Relaxed structures: amorphous Tm0.7Ta0.3O1.8 on GaN

The learned potential PET-MAD made the insulator by melting and quenching. DFT then relaxed each cell, the stacks only partly.

A periodic stack with two interfaces, and hydrogen caps where the channel is cut (Ga120H18N120O74Ta11Tm25), relaxed in r2SCAN:
368
Lattice="9.5674 5.5237 0 -9.5674 5.5237 0 0 0 45.2268" pbc="T T T"
Ga -4.767 2.796 0.016
Ga -1.578 2.785 0.002
Ga -6.384 5.609 0.033
Ga 1.653 8.366 0.002
Ga 1.575 2.798 0.099
Ga 6.362 5.598 0.128
Ga -1.563 8.349 0.056
Ga -3.164 5.572 0.312
N 3.246 1.918 0.611
N -4.789 4.66 0.625
N -1.55 4.652 0.59
N -3.175 7.416 0.642
N 0.045 7.397 0.615
N 3.221 7.395 0.631
N -3.183 1.921 0.702
N -0.026 1.87 0.692
N 1.593 4.644 0.661
N 4.803 4.631 0.666
N -7.962 4.686 0.659
N 7.979 4.674 0.665
Ga -0.005 1.838 2.61
Ga -3.188 1.852 2.62
Ga 3.204 1.859 2.571
Ga -7.979 4.613 2.594
Ga -4.801 4.6 2.624
Ga -1.564 4.6 2.599
Ga 1.595 4.615 2.585
Ga 4.778 4.601 2.588
Ga 7.979 4.619 2.604
Ga -3.195 7.397 2.614
Ga 0.012 7.362 2.566
Ga 3.19 7.36 2.576
N 0 0 3.237
N -4.784 2.762 3.237
N -1.595 2.762 3.237
N 1.595 2.762 3.237
N 4.784 2.762 3.237
N -6.378 5.524 3.237
N -3.189 5.524 3.237
N 0 5.524 3.237
N 3.189 5.524 3.237
N 6.378 5.524 3.237
N -1.595 8.286 3.237
N 1.595 8.286 3.237
Ga 0 0 5.194
Ga -4.784 2.762 5.194
Ga -1.595 2.762 5.194
Ga 1.595 2.762 5.194
Ga 4.784 2.762 5.194
Ga -6.378 5.524 5.194
Ga -3.189 5.524 5.194
Ga 0 5.524 5.194
Ga 3.189 5.524 5.194
Ga 6.378 5.524 5.194
Ga -1.595 8.286 5.194
Ga 1.595 8.286 5.194
N -3.189 1.841 5.835
N 0 1.841 5.835
N 3.189 1.841 5.835
N -7.973 4.603 5.835
N -4.784 4.603 5.835
N -1.595 4.603 5.835
N 1.595 4.603 5.835
N 4.784 4.603 5.835
N 7.973 4.603 5.835
N -3.189 7.365 5.835
N 0 7.365 5.835
N 3.189 7.365 5.835
Ga -3.189 1.841 7.792
Ga 0 1.841 7.792
Ga 3.189 1.841 7.792
Ga -7.973 4.603 7.792
Ga -4.784 4.603 7.792
Ga -1.595 4.603 7.792
Ga 1.595 4.603 7.792
Ga 4.784 4.603 7.792
Ga 7.973 4.603 7.792
Ga -3.189 7.365 7.792
Ga 0 7.365 7.792
Ga 3.189 7.365 7.792
N 0 0 8.432
N -4.784 2.762 8.432
N -1.595 2.762 8.432
N 1.595 2.762 8.432
N 4.784 2.762 8.432
N -6.378 5.524 8.432
N -3.189 5.524 8.432
N 0 5.524 8.432
N 3.189 5.524 8.432
N 6.378 5.524 8.432
N -1.595 8.286 8.432
N 1.595 8.286 8.432
Ga 0 0 10.389
Ga -4.784 2.762 10.389
Ga -1.595 2.762 10.389
Ga 1.595 2.762 10.389
Ga 4.784 2.762 10.389
Ga -6.378 5.524 10.389
Ga -3.189 5.524 10.389
Ga 0 5.524 10.389
Ga 3.189 5.524 10.389
Ga 6.378 5.524 10.389
Ga -1.595 8.286 10.389
Ga 1.595 8.286 10.389
N -3.189 1.841 11.029
N 0 1.841 11.029
N 3.189 1.841 11.029
N -7.973 4.603 11.029
N -4.784 4.603 11.029
N -1.595 4.603 11.029
N 1.595 4.603 11.029
N 4.784 4.603 11.029
N 7.973 4.603 11.029
N -3.189 7.365 11.029
N 0 7.365 11.029
N 3.189 7.365 11.029
H -3.189 1.841 12.049
H 0 1.841 12.049
H 3.189 1.841 12.049
H -7.973 4.603 12.049
H -1.595 4.603 12.049
H 4.784 4.603 12.049
H -3.189 7.365 12.049
H 0 7.365 12.049
H 3.189 7.365 12.049
H -3.189 1.841 16.009
H 0 1.841 16.009
H 3.189 1.841 16.009
H -7.973 4.603 16.009
H -1.595 4.603 16.009
H 4.784 4.603 16.009
H -3.189 7.365 16.009
H 0 7.365 16.009
H 3.189 7.365 16.009
N -3.189 1.841 17.029
N 0 1.841 17.029
N 3.189 1.841 17.029
N -7.973 4.603 17.029
N -4.784 4.603 17.029
N -1.595 4.603 17.029
N 1.595 4.603 17.029
N 4.784 4.603 17.029
N 7.973 4.603 17.029
N -3.189 7.365 17.029
N 0 7.365 17.029
N 3.189 7.365 17.029
Ga 0 0 17.669
Ga -4.784 2.762 17.669
Ga -1.595 2.762 17.669
Ga 1.595 2.762 17.669
Ga 4.784 2.762 17.669
Ga -6.378 5.524 17.669
Ga -3.189 5.524 17.669
Ga 0 5.524 17.669
Ga 3.189 5.524 17.669
Ga 6.378 5.524 17.669
Ga -1.595 8.286 17.669
Ga 1.595 8.286 17.669
N 0 0 19.626
N -4.784 2.762 19.626
N -1.595 2.762 19.626
N 1.595 2.762 19.626
N 4.784 2.762 19.626
N -6.378 5.524 19.626
N -3.189 5.524 19.626
N 0 5.524 19.626
N 3.189 5.524 19.626
N 6.378 5.524 19.626
N -1.595 8.286 19.626
N 1.595 8.286 19.626
Ga -3.189 1.841 20.266
Ga 0 1.841 20.266
Ga 3.189 1.841 20.266
Ga -7.973 4.603 20.266
Ga -4.784 4.603 20.266
Ga -1.595 4.603 20.266
Ga 1.595 4.603 20.266
Ga 4.784 4.603 20.266
Ga 7.973 4.603 20.266
Ga -3.189 7.365 20.266
Ga 0 7.365 20.266
Ga 3.189 7.365 20.266
N -3.189 1.841 22.223
N 0 1.841 22.223
N 3.189 1.841 22.223
N -7.973 4.603 22.223
N -4.784 4.603 22.223
N -1.595 4.603 22.223
N 1.595 4.603 22.223
N 4.784 4.603 22.223
N 7.973 4.603 22.223
N -3.189 7.365 22.223
N 0 7.365 22.223
N 3.189 7.365 22.223
Ga 0 0 22.863
Ga -4.784 2.762 22.863
Ga -1.595 2.762 22.863
Ga 1.595 2.762 22.863
Ga 4.784 2.762 22.863
Ga -6.378 5.524 22.863
Ga -3.189 5.524 22.863
Ga 0 5.524 22.863
Ga 3.189 5.524 22.863
Ga 6.378 5.524 22.863
Ga -1.595 8.286 22.863
Ga 1.595 8.286 22.863
N 0 0 24.82
N -4.784 2.762 24.82
N -1.595 2.762 24.82
N 1.595 2.762 24.82
N 4.784 2.762 24.82
N -6.378 5.524 24.82
N -3.189 5.524 24.82
N 0 5.524 24.82
N 3.189 5.524 24.82
N 6.378 5.524 24.82
N -1.595 8.286 24.82
N 1.595 8.286 24.82
Ga -0.006 1.844 25.427
Ga 1.596 4.612 25.447
Ga -6.368 7.349 25.445
Ga -4.792 4.588 25.482
Ga -1.597 4.6 25.453
Ga 4.777 4.595 25.488
Ga -3.198 7.364 25.455
Ga 0.003 7.355 25.48
Ga 3.185 7.36 25.492
Ga 6.368 7.355 25.467
Ga -1.595 10.125 25.47
Ga 1.597 10.121 25.487
N -0.011 1.854 27.344
N -4.814 4.526 27.435
N -1.636 4.563 27.384
N 1.605 4.582 27.374
N -6.367 7.277 27.382
N -3.235 7.332 27.398
N -0.009 7.293 27.422
N 6.337 7.283 27.393
N -1.588 10.09 27.416
N 4.744 4.534 27.467
N 3.156 7.316 27.457
N 1.584 10.085 27.453
Ga 1.616 2.727 27.885
Ga -0.017 0.028 28.017
Ga -1.646 2.717 27.989
Ga -3.209 5.476 27.986
Ga -1.611 8.226 28.012
Ga -0.024 5.415 28.082
Ga 6.369 5.449 28.077
Ga -6.385 5.463 28.101
Ga 3.159 5.485 28.078
Ga -4.821 8.204 28.072
Ga 1.556 8.232 28.089
Ga 4.774 8.207 28.125
O 1.869 2.796 29.708
O 0.181 0.377 29.791
O -1.717 2.536 29.784
O -3.506 5.578 29.81
O -1.697 8.009 29.805
O -0.017 5.186 29.866
O 6.352 5.233 29.901
O 4.746 7.908 29.925
O 3.135 5.348 30.048
O -6.323 5.472 30.011
O -5.055 8.044 30.036
O 1.49 8.219 29.971
Tm 0.091 2.314 30.855
Ta 3.121 3.691 30.942
Tm -0.162 6.947 30.948
Ta -4.731 6.056 31.067
Tm 6.418 7.057 31.052
Tm 1.288 10.188 31.063
Tm -2.723 9.154 31.245
Tm 3.177 7.411 31.381
O -0.491 9.048 31.946
O 1.719 3.317 32.144
O -3.627 7.253 32.072
O -4.108 4.56 32.293
O 0.481 0.731 32.437
O -1.649 2.872 32.379
O 4.422 3.939 32.376
O 1.447 6.622 32.397
O 7.151 5.426 32.548
O 2.791 9.279 32.509
O 4.859 7.017 32.573
O -6.138 6.377 32.715
O -1.305 5.76 32.81
Ta -2.427 4.334 33.123
Tm -0.664 10.307 33.602
Tm 5.406 5.4 33.788
Tm 1.348 2.095 33.931
Tm -4.732 7.65 33.923
Ta -6.213 4.736 34.046
Tm 0.362 6.376 34.11
O -3.197 9.004 34.492
O 0.866 4.234 34.637
O -7.866 5.318 34.734
O -0.193 8.353 34.789
O -4.767 5.681 34.878
O 3.097 2.859 35.038
O -2.543 3.997 34.971
O -0.355 1.866 35.219
O 3.884 5.549 35.362
O 3.301 8.826 35.421
O 6.284 6.545 35.524
Ta 2.366 4.514 35.783
O 1.421 6.347 36.014
O -0.955 10.433 35.983
Tm -2.03 8.504 36.179
Tm 1.214 9.178 36.236
Ta -1.574 1.102 36.336
O -1.846 6.337 36.487
Tm 4.439 7.29 36.498
Ta -2.558 4.572 36.822
O -3.511 2.919 37.388
O -0.965 4.046 37.422
O 2.365 4.19 37.589
Tm 0.143 6.067 37.769
O -3.349 8.945 37.798
O -7.747 4.768 37.935
O -0.402 8.264 37.903
O -1.471 1.108 38.184
O -3.673 5.261 38.468
O 4.642 6.293 38.498
O 1.926 7.12 38.491
Tm 4.327 3.85 38.781
Tm -5.95 5.381 38.944
Tm 6.47 7.246 39.327
O -5.49 7.386 39.311
Tm -2.179 8.085 39.408
O -1.289 5.929 39.472
Tm 1.048 9.05 39.495
O 3.401 8.867 39.651
Ta 3.224 6.809 39.863
Ta -2.912 5.178 40.267
O 2.951 5.009 40.362
O 5.729 3.62 40.531
O -2.616 3.385 40.803
O -0.805 8.911 40.797
O -4.796 5.22 40.941
O -7.743 5.104 41.01
O 7.179 6.247 41.14
O 4.759 7.321 41.109
O 1.842 7.516 41.092
O -2.812 6.784 41.259
O 2.399 2.287 41.387
Tm -4.942 7.449 41.46
Tm -6.192 3.587 41.948
Tm 6.947 4.217 42.176
Tm 1.866 4.371 42.253
Ta -3.167 1.924 42.418
Ta -7.938 6.41 42.423
Tm 0.124 7.633 42.42
O 0.231 5.62 43.245
O -6.426 5.719 43.342
O -4.348 8.457 43.284
O 0.103 0.232 43.359
O -1.828 2.765 43.409
O -4.623 2.946 43.399
O 3.199 5.273 43.421
O 1.758 8.578 43.431
O 1.389 2.636 43.531
O 6.293 5.87 43.512
O -1.44 8.54 43.5
Ga 4.832 2.86 45.061
Ga 0.071 5.565 45.099
Ga -0.007 0.056 45.203
Ga 3.213 5.536 45.181

A periodic stack with two interfaces, and hydrogen caps where the channel is cut (Ga120H18N120O74Ta11Tm25), relaxed in r2SCAN:
368
Lattice="9.5674 5.5237 0 -9.5674 5.5237 0 0 0 45.2013" pbc="T T T"
Ga -1.603 2.79 0.028
Ga 6.421 5.484 0.013
Ga -1.547 8.286 0.035
Ga -4.762 2.759 0.346
Ga -4.769 8.293 0.329
N -0.009 1.876 0.637
N -7.941 4.625 0.601
N -4.748 4.622 0.608
N -1.567 4.646 0.602
N 1.612 4.587 0.608
N 0.061 7.337 0.597
N 3.18 7.367 0.585
N 4.798 4.615 0.686
N 6.392 7.34 0.685
N -6.365 7.357 0.66
N -3.166 7.379 0.683
N -1.558 10.119 0.686
Ga 0.015 7.352 2.548
Ga -3.168 1.829 2.64
Ga 0 1.845 2.579
Ga 3.171 1.834 2.616
Ga -7.973 4.603 2.551
Ga -4.78 4.632 2.601
Ga -1.581 4.617 2.553
Ga 1.585 4.6 2.551
Ga 4.783 4.621 2.63
Ga -3.17 7.362 2.631
Ga 3.161 7.356 2.592
Ga -1.584 10.125 2.6
N 0 0 3.237
N -4.784 2.762 3.237
N -1.595 2.762 3.237
N 1.595 2.762 3.237
N 4.784 2.762 3.237
N -6.378 5.524 3.237
N -3.189 5.524 3.237
N 0 5.524 3.237
N 3.189 5.524 3.237
N 6.378 5.524 3.237
N -1.595 8.286 3.237
N 1.595 8.286 3.237
Ga 0 0 5.194
Ga -4.784 2.762 5.194
Ga -1.595 2.762 5.194
Ga 1.595 2.762 5.194
Ga 4.784 2.762 5.194
Ga -6.378 5.524 5.194
Ga -3.189 5.524 5.194
Ga 0 5.524 5.194
Ga 3.189 5.524 5.194
Ga 6.378 5.524 5.194
Ga -1.595 8.286 5.194
Ga 1.595 8.286 5.194
N -3.189 1.841 5.835
N 0 1.841 5.835
N 3.189 1.841 5.835
N -7.973 4.603 5.835
N -4.784 4.603 5.835
N -1.595 4.603 5.835
N 1.595 4.603 5.835
N 4.784 4.603 5.835
N 7.973 4.603 5.835
N -3.189 7.365 5.835
N 0 7.365 5.835
N 3.189 7.365 5.835
Ga -3.189 1.841 7.791
Ga 0 1.841 7.791
Ga 3.189 1.841 7.791
Ga -7.973 4.603 7.791
Ga -4.784 4.603 7.791
Ga -1.595 4.603 7.791
Ga 1.595 4.603 7.791
Ga 4.784 4.603 7.791
Ga 7.973 4.603 7.791
Ga -3.189 7.365 7.791
Ga 0 7.365 7.791
Ga 3.189 7.365 7.791
N 0 0 8.432
N -4.784 2.762 8.432
N -1.595 2.762 8.432
N 1.595 2.762 8.432
N 4.784 2.762 8.432
N -6.378 5.524 8.432
N -3.189 5.524 8.432
N 0 5.524 8.432
N 3.189 5.524 8.432
N 6.378 5.524 8.432
N -1.595 8.286 8.432
N 1.595 8.286 8.432
Ga 0 0 10.389
Ga -4.784 2.762 10.389
Ga -1.595 2.762 10.389
Ga 1.595 2.762 10.389
Ga 4.784 2.762 10.389
Ga -6.378 5.524 10.389
Ga -3.189 5.524 10.389
Ga 0 5.524 10.389
Ga 3.189 5.524 10.389
Ga 6.378 5.524 10.389
Ga -1.595 8.286 10.389
Ga 1.595 8.286 10.389
N -3.189 1.841 11.029
N 0 1.841 11.029
N 3.189 1.841 11.029
N -7.973 4.603 11.029
N -4.784 4.603 11.029
N -1.595 4.603 11.029
N 1.595 4.603 11.029
N 4.784 4.603 11.029
N 7.973 4.603 11.029
N -3.189 7.365 11.029
N 0 7.365 11.029
N 3.189 7.365 11.029
H -3.189 1.841 12.049
H 0 1.841 12.049
H 3.189 1.841 12.049
H -7.973 4.603 12.049
H -1.595 4.603 12.049
H 4.784 4.603 12.049
H -3.189 7.365 12.049
H 0 7.365 12.049
H 3.189 7.365 12.049
H -3.189 1.841 16.009
H 0 1.841 16.009
H 3.189 1.841 16.009
H -7.973 4.603 16.009
H -1.595 4.603 16.009
H 4.784 4.603 16.009
H -3.189 7.365 16.009
H 0 7.365 16.009
H 3.189 7.365 16.009
N -3.189 1.841 17.029
N 0 1.841 17.029
N 3.189 1.841 17.029
N -7.973 4.603 17.029
N -4.784 4.603 17.029
N -1.595 4.603 17.029
N 1.595 4.603 17.029
N 4.784 4.603 17.029
N 7.973 4.603 17.029
N -3.189 7.365 17.029
N 0 7.365 17.029
N 3.189 7.365 17.029
Ga 0 0 17.669
Ga -4.784 2.762 17.669
Ga -1.595 2.762 17.669
Ga 1.595 2.762 17.669
Ga 4.784 2.762 17.669
Ga -6.378 5.524 17.669
Ga -3.189 5.524 17.669
Ga 0 5.524 17.669
Ga 3.189 5.524 17.669
Ga 6.378 5.524 17.669
Ga -1.595 8.286 17.669
Ga 1.595 8.286 17.669
N 0 0 19.626
N -4.784 2.762 19.626
N -1.595 2.762 19.626
N 1.595 2.762 19.626
N 4.784 2.762 19.626
N -6.378 5.524 19.626
N -3.189 5.524 19.626
N 0 5.524 19.626
N 3.189 5.524 19.626
N 6.378 5.524 19.626
N -1.595 8.286 19.626
N 1.595 8.286 19.626
Ga -3.189 1.841 20.266
Ga 0 1.841 20.266
Ga 3.189 1.841 20.266
Ga -7.973 4.603 20.266
Ga -4.784 4.603 20.266
Ga -1.595 4.603 20.266
Ga 1.595 4.603 20.266
Ga 4.784 4.603 20.266
Ga 7.973 4.603 20.266
Ga -3.189 7.365 20.266
Ga 0 7.365 20.266
Ga 3.189 7.365 20.266
N -3.189 1.841 22.223
N 0 1.841 22.223
N 3.189 1.841 22.223
N -7.973 4.603 22.223
N -4.784 4.603 22.223
N -1.595 4.603 22.223
N 1.595 4.603 22.223
N 4.784 4.603 22.223
N 7.973 4.603 22.223
N -3.189 7.365 22.223
N 0 7.365 22.223
N 3.189 7.365 22.223
Ga 0 0 22.863
Ga -4.784 2.762 22.863
Ga -1.595 2.762 22.863
Ga 1.595 2.762 22.863
Ga 4.784 2.762 22.863
Ga -6.378 5.524 22.863
Ga -3.189 5.524 22.863
Ga 0 5.524 22.863
Ga 3.189 5.524 22.863
Ga 6.378 5.524 22.863
Ga -1.595 8.286 22.863
Ga 1.595 8.286 22.863
N 0 0 24.82
N -4.784 2.762 24.82
N -1.595 2.762 24.82
N 1.595 2.762 24.82
N 4.784 2.762 24.82
N -6.378 5.524 24.82
N -3.189 5.524 24.82
N 0 5.524 24.82
N 3.189 5.524 24.82
N 6.378 5.524 24.82
N -1.595 8.286 24.82
N 1.595 8.286 24.82
Ga 1.59 4.604 25.445
Ga 0.001 1.833 25.454
Ga -4.78 4.609 25.47
Ga -1.608 4.607 25.462
Ga 4.784 4.6 25.476
Ga -6.37 7.367 25.47
Ga -3.196 7.362 25.5
Ga -0.003 7.374 25.458
Ga 3.181 7.366 25.468
Ga 6.369 7.362 25.483
Ga -1.589 10.121 25.488
Ga 1.59 10.125 25.473
N -0.008 1.816 27.384
N -4.794 4.615 27.427
N -1.648 4.61 27.406
N 1.56 4.605 27.376
N 4.771 4.601 27.414
N -6.372 7.367 27.415
N -0.021 7.378 27.389
N 3.154 7.365 27.416
N 1.58 10.118 27.414
N -3.221 7.346 27.473
N 6.334 7.363 27.454
N -1.585 10.095 27.45
Ga -1.587 2.764 27.997
Ga 1.582 2.76 27.991
Ga -6.415 5.531 28.026
Ga -0.025 5.529 27.973
Ga 3.159 5.509 28.022
Ga 4.716 8.307 28.029
Ga 4.759 2.775 28.138
Ga -3.22 5.512 28.134
Ga 6.378 5.489 28.069
Ga -1.605 8.245 28.091
Ga 1.555 8.28 28.08
Ga 0.002 11.039 28.096
O -0.374 5.707 29.748
O -1.522 2.671 29.807
O 1.621 2.779 29.805
O 3.012 5.501 29.846
O -4.98 2.899 29.937
O -6.299 5.419 29.866
O 6.521 5.46 29.899
O -9.38 5.56 29.945
O 1.508 8.253 29.912
O 4.743 2.991 29.969
O -1.765 8.03 29.958
O -3.369 5.467 30.125
Tm -3.225 1.873 30.817
Tm 0.078 1.933 30.984
Tm 3.018 3.752 31.06
Ta -5.024 4.806 31.086
Ta -1.48 6.345 31.089
Tm 2.99 7.199 31.125
Tm 6.4 3.699 31.175
Tm 0.814 9.655 31.347
O -1.166 4.671 32.046
O 4.895 6.376 31.958
O 2.892 9.224 32.129
O -0.052 7.046 32.249
O -3.946 3.625 32.321
O -1.745 1.624 32.42
O -2.741 7.328 32.393
O -1.151 9.604 32.416
O 1.316 3.012 32.48
O -5.332 5.966 32.506
O 4.651 3.742 32.657
O 2.61 5.509 32.67
O 0.581 0.518 32.855
Tm 0.605 5.137 33.286
Tm -2.157 3.487 33.498
Ta 4.391 5.566 33.623
Ta 8.281 5.55 33.717
O 6.396 5.436 33.934
Tm -4.885 7.512 33.926
Tm -1.305 7.745 34.036
Tm -5.579 3.923 34.109
Ta 1.102 1.987 34.208
O 4.024 7.298 34.32
O -1.923 5.577 34.447
O 2.771 2.61 34.638
O -0.047 3.549 34.601
O -0.79 1.346 35.042
O 0.441 6.493 35.029
O -1.216 9.672 35.069
O -3.474 3.658 35.204
O -5.06 5.748 35.261
O -7.905 5.848 35.266
O -3.182 7.672 35.404
O 4.438 4.99 35.506
Ta -3.225 5.605 35.801
O 3.128 9.039 36.137
Tm 6.478 4.435 36.212
Tm -1.666 2.841 36.638
Tm 4.212 7.022 36.562
O 6.446 6.625 36.744
Ta 0.487 5.918 36.834
Ta -7.293 5.079 36.885
O 0.199 4.108 37.273
O -2.475 4.882 37.284
O 2.224 6.264 37.374
O -0.569 7.092 37.73
O 0.886 9.838 37.762
O 1.893 1.417 37.924
O -5.727 5.301 38.109
O 4.435 2.75 38.29
O 7.083 4.217 38.29
O -1.359 2.235 38.616
O 4.574 6.63 38.648
Tm 6.634 6.378 38.977
Tm 0.625 2.872 39.121
Ta -6.057 6.907 39.066
Tm -0.479 8.79 39.067
Tm 2.722 6.104 39.554
Tm 5.777 3.339 39.922
O 1.139 7.626 40.044
O 1.173 4.686 40.121
O 2.269 2.037 40.456
O -4.657 6.87 40.52
O -1.848 8.117 40.723
O 3.912 4.562 40.792
O 6.615 5.107 40.795
O -3.349 2.12 40.989
O -6.551 4.676 40.952
O 0.388 9.96 40.997
O -2.355 4.748 41.136
O -0.242 2.281 41.186
O 3.377 7.393 41.295
Ta 1.974 8.685 41.392
Ta -1.892 3.012 41.642
Tm -4.623 5.276 41.823
Tm 2.006 4.199 42.034
Tm 4.964 5.986 41.969
Tm -8.063 6.283 42.068
Tm -1.432 6.497 42.13
Tm -1.478 9.946 42.219
O 0.153 5.376 43.174
O 1.62 8.479 43.238
O 1.73 2.548 43.349
O -6.212 5.658 43.301
O -3.202 5.887 43.341
O -0.087 0.115 43.394
O 3.341 5.33 43.36
O 6.431 5.358 43.433
O -1.495 8.197 43.439
O -2.121 2.92 43.471
Ga 0.062 5.502 45.025
Ga 1.604 2.746 45.145
Ga -6.355 5.543 45.1
Ga 3.202 5.49 45.141
Ga -3.148 5.568 45.126
Ga 1.584 8.328 45.076
Ga -0.001 0.028 45.187
